Relaxed structures from a DFT study of an adatom of Ti on free-standing monolayer phosphorene

They can include metastable forms and reference structures, such as a clean host or a free molecule. Learned potentials proposed many of the starting structures, and made any amorphous part.

A slab (P144Ti, charge -1, net moment 3 μB), relaxed in rev-vdW-DF2:
145
Lattice="19.8523 0 0 0 27.2467 0 0 0 18" pbc="T T F"
P 1.801 2.984 7.096
P 19.812 4.232 7.403
P 3.448 4.466 7.446
P 4.994 2.826 7.461
P 18.252 2.607 7.608
P 8.301 2.707 7.604
P 6.694 4.252 7.59
P 14.872 2.622 7.694
P 11.587 2.671 7.686
P 16.568 4.084 7.658
P 9.963 4.189 7.661
P 13.247 4.16 7.675
P 3.307 26.745 7.706
P 6.589 26.764 7.71
P 1.658 7.245 7.8
P 14.919 7.229 7.823
P 18.219 7.213 7.835
P 4.996 7.293 7.795
P 8.293 7.304 7.781
P 11.6 7.276 7.794
P 4.953 25.246 7.837
P 9.928 26.794 7.79
P -0.001 8.723 7.884
P 3.309 8.746 7.88
P 13.278 8.739 7.891
P 16.577 8.709 7.913
P 6.639 8.798 7.885
P 9.955 8.784 7.875
P 8.269 25.302 7.864
P 11.592 25.31 7.926
P 13.244 26.805 7.909
P 1.657 11.772 8.021
P 4.963 11.774 8.017
P 8.283 11.779 8.022
P 11.599 11.776 8.019
P 14.908 11.771 8.026
P 18.206 11.771 8.026
P 6.607 22.291 8.04
P 9.915 22.293 8.049
P 1.575 25.369 8.003
P 14.921 25.351 8.045
P 0.004 13.262 8.071
P 3.308 13.264 8.066
P 6.62 13.263 8.063
P 9.941 13.266 8.064
P 13.254 13.263 8.069
P 16.557 13.263 8.074
P 1.647 16.296 8.123
P 4.956 16.29 8.117
P 8.269 16.286 8.115
P 11.579 16.284 8.118
P 14.892 16.296 8.125
P 18.197 16.297 8.127
P 3.303 17.784 8.127
P 6.613 17.777 8.119
P 9.924 17.776 8.122
P 13.231 17.779 8.13
P 16.544 17.788 8.14
P 19.848 17.789 8.139
P 1.629 20.818 8.112
P 4.942 20.813 8.086
P 8.261 20.801 8.088
P 11.572 20.807 8.102
P 14.876 20.795 8.111
P 18.189 20.823 8.134
P 3.284 22.305 8.071
P 13.229 22.293 8.078
P 16.522 22.299 8.119
P 19.835 22.32 8.117
P 18.203 25.354 8.106
P 16.564 26.847 8.054
P 19.843 26.912 8.285
P 1.605 1.887 9.001
P 4.939 2.048 9.601
P 0.068 4.765 9.617
P 6.535 0.515 9.747
P 3.258 0.622 9.652
P 8.231 1.946 9.735
P 3.337 4.849 9.669
P 11.521 1.949 9.839
P 16.56 4.799 9.814
P 6.65 4.909 9.767
P 9.937 4.918 9.811
P 13.238 4.886 9.826
P 9.875 0.457 9.858
P 18.19 1.944 9.86
P 14.791 2.006 9.866
P 18.245 6.247 9.913
P 1.67 6.306 9.873
P 14.932 6.328 9.904
P 4.977 6.37 9.864
P 8.289 6.41 9.861
P 11.601 6.394 9.876
P 13.179 0.484 9.972
P 3.315 9.415 10.049
P 9.944 9.436 10.046
P 4.95 24.663 10.029
P 8.25 24.665 10.042
P 16.47 0.563 10.124
P 0.012 9.409 10.052
P 6.636 9.44 10.052
P 13.258 9.418 10.056
P 16.563 9.409 10.072
P 1.66 10.906 10.121
P 4.965 10.917 10.116
P 8.292 10.935 10.123
P 11.607 10.918 10.116
P 14.913 10.908 10.126
P 18.214 10.903 10.126
P 6.603 23.171 10.13
P 9.894 23.162 10.142
P 1.662 24.646 10.141
P 11.558 24.641 10.09
P 0.003 13.994 10.221
P 3.309 13.993 10.215
P 6.616 13.991 10.209
P 9.931 13.991 10.21
P 13.243 13.993 10.216
P 16.549 13.994 10.223
P 1.656 15.488 10.243
P 4.963 15.487 10.238
P 8.273 15.483 10.235
P 11.585 15.486 10.238
P 14.895 15.49 10.246
P 18.202 15.489 10.248
P 6.608 18.569 10.243
P 9.915 18.562 10.248
P 1.65 20.062 10.25
P 4.957 20.067 10.228
P 8.263 20.061 10.228
P 11.569 20.055 10.241
P 0.002 23.141 10.231
P 3.317 23.15 10.171
P 13.202 23.138 10.184
P 16.495 23.064 10.243
P 14.875 24.608 10.188
P 18.145 24.578 10.216
P 3.306 18.57 10.254
P 13.22 18.556 10.258
P 16.534 18.563 10.272
P 19.848 18.567 10.271
P 14.873 20.051 10.251
P 18.19 20.059 10.267
P 19.525 0.283 10.461
Ti 0.423 2.619 10.904
